Relaxed surfaces of Ca3In2N3 (I4/mmm)

Miller indices refer to the conventional cell with roughly a = 3.6 Å, c = 21.5 Å. A slab's termination, or an adsorbate's site, needn't be the most stable one. Unless it was free, the lattice is the bulk crystal's, which may come from another functional.

A (110) slab (15 Ca, 10 In and 15 N atoms, net moment 2.9 μB), relaxed in r2SCAN:
40
Lattice="5.0509 0 0 -2.5255 11.0761 0 0 0 25.1218" pbc="T T F"
In 0 4.649 7.208
In 2.525 6.427 7.208
N 0 2.626 7.534
N 2.525 8.45 7.534
Ca 0 0 7.623
Ca 2.525 2.356 7.629
Ca 0 8.72 7.629
N 2.525 0 7.691
N 0 0 10.004
Ca 0 2.386 10.046
N 2.525 2.664 10.023
In 2.525 4.718 9.984
In 0 6.359 9.984
N 0 8.412 10.023
Ca 2.525 8.69 10.046
Ca 2.525 0 10.138
Ca 0 0 12.561
N 2.525 0 12.561
Ca 2.525 2.371 12.561
N 0 2.658 12.561
In 0 4.701 12.561
In 2.525 6.375 12.561
N 2.525 8.418 12.561
Ca 0 8.705 12.561
Ca 2.525 0 14.984
N 0 0 15.118
Ca 0 2.386 15.075
N 2.525 2.664 15.099
In 2.525 4.718 15.138
In 0 6.359 15.138
N 0 8.412 15.099
Ca 2.525 8.69 15.075
N 2.525 0 17.431
Ca 0 0 17.499
Ca 2.525 2.356 17.493
Ca 0 8.72 17.493
N 0 2.626 17.588
N 2.525 8.45 17.588
In 0 4.649 17.914
In 2.525 6.427 17.914

A (112) slab (15 Ca, 10 In and 15 N atoms, net moment 2.9 μB), relaxed in r2SCAN:
40
Lattice="5.0509 0 0 0 11.3604 0 0 0 26.9471" pbc="T T F"
In 0 5.898 7.269
N 0 7.798 8.01
Ca 2.525 8.018 8.186
Ca 0 10.286 8.675
N 2.525 10.256 8.782
N 0 1.423 9.14
In 0 3.464 9.1
Ca 2.525 1.186 9.201
In 2.525 5.058 9.884
N 2.525 7.056 10.383
Ca 0 7.386 10.496
N 0 9.713 11.012
Ca 2.525 9.714 11.136
Ca 0 0.67 11.58
N 2.525 0.92 11.613
In 2.525 2.913 12.058
In 0 4.53 12.33
N 0 6.512 12.851
Ca 2.525 6.802 12.912
Ca 0 9.115 13.474
N 2.525 9.115 13.474
Ca 2.525 0.067 14.036
N 0 0.357 14.096
In 0 2.339 14.617
In 2.525 3.956 14.889
N 2.525 5.949 15.334
Ca 0 6.199 15.367
Ca 2.525 8.516 15.811
N 0 8.517 15.935
Ca 0 10.843 16.451
N 2.525 11.174 16.564
In 2.525 1.811 17.063
Ca 2.525 5.683 17.746
In 0 3.405 17.847
N 0 5.446 17.807
N 2.525 7.973 18.165
Ca 0 7.943 18.272
Ca 2.525 10.212 18.761
N 0 10.431 18.937
In 0 0.971 19.678

A (114) slab (15 Ca, 10 In and 15 N atoms, net moment 3 μB), relaxed in r2SCAN:
40
Lattice="5.0509 0 0 2.5255 12.1734 0 0 0 28.0898" pbc="T T F"
In 2.525 3.802 7.857
N 2.525 5.765 8.431
Ca 5.051 5.949 8.629
In 5.051 2.822 9.533
Ca 2.525 8.043 9.622
N 5.051 8.003 9.713
N 5.051 4.589 10.641
Ca 5.051 10.148 10.634
N 2.525 10.361 10.574
In 5.051 0.203 10.789
Ca 2.525 4.877 10.863
N 2.525 7.022 11.813
Ca 5.051 6.981 11.898
In 2.525 1.564 11.961
Ca 2.525 9.164 12.836
N 2.525 3.412 12.857
N 5.051 9.39 12.919
Ca 5.051 3.729 12.988
In 5.051 11.226 13.836
Ca 2.525 5.886 14.045
N 5.051 5.886 14.045
In 5.051 0.547 14.254
Ca 5.051 8.044 15.102
N 5.051 2.383 15.171
N 2.525 8.361 15.233
Ca 2.525 2.609 15.253
In 2.525 10.209 16.129
Ca 5.051 4.792 16.191
N 2.526 4.751 16.277
Ca 2.525 6.896 17.227
In 5.051 11.57 17.301
N 5.051 7.184 17.448
N 2.525 1.412 17.516
Ca 5.051 1.625 17.456
N 5.051 3.77 18.377
Ca 2.525 3.73 18.468
In 5.051 8.951 18.557
Ca 5.051 5.824 19.461
N 2.525 6.008 19.659
In 2.526 7.971 20.233

A (001) slab (3 Ca, 2 In and 3 N atoms, net moment 0.6 μB), relaxed in r2SCAN:
8
Lattice="3.5715 0 0 0 3.5715 0 0 0 24.3679" pbc="T T F"
In 0 0 7.455
N 0 0 9.52
Ca 1.786 1.786 9.82
Ca 0 0 12.184
N 1.786 1.786 12.184
Ca 1.786 1.786 14.547
N 0 0 14.848
In 0 0 16.912
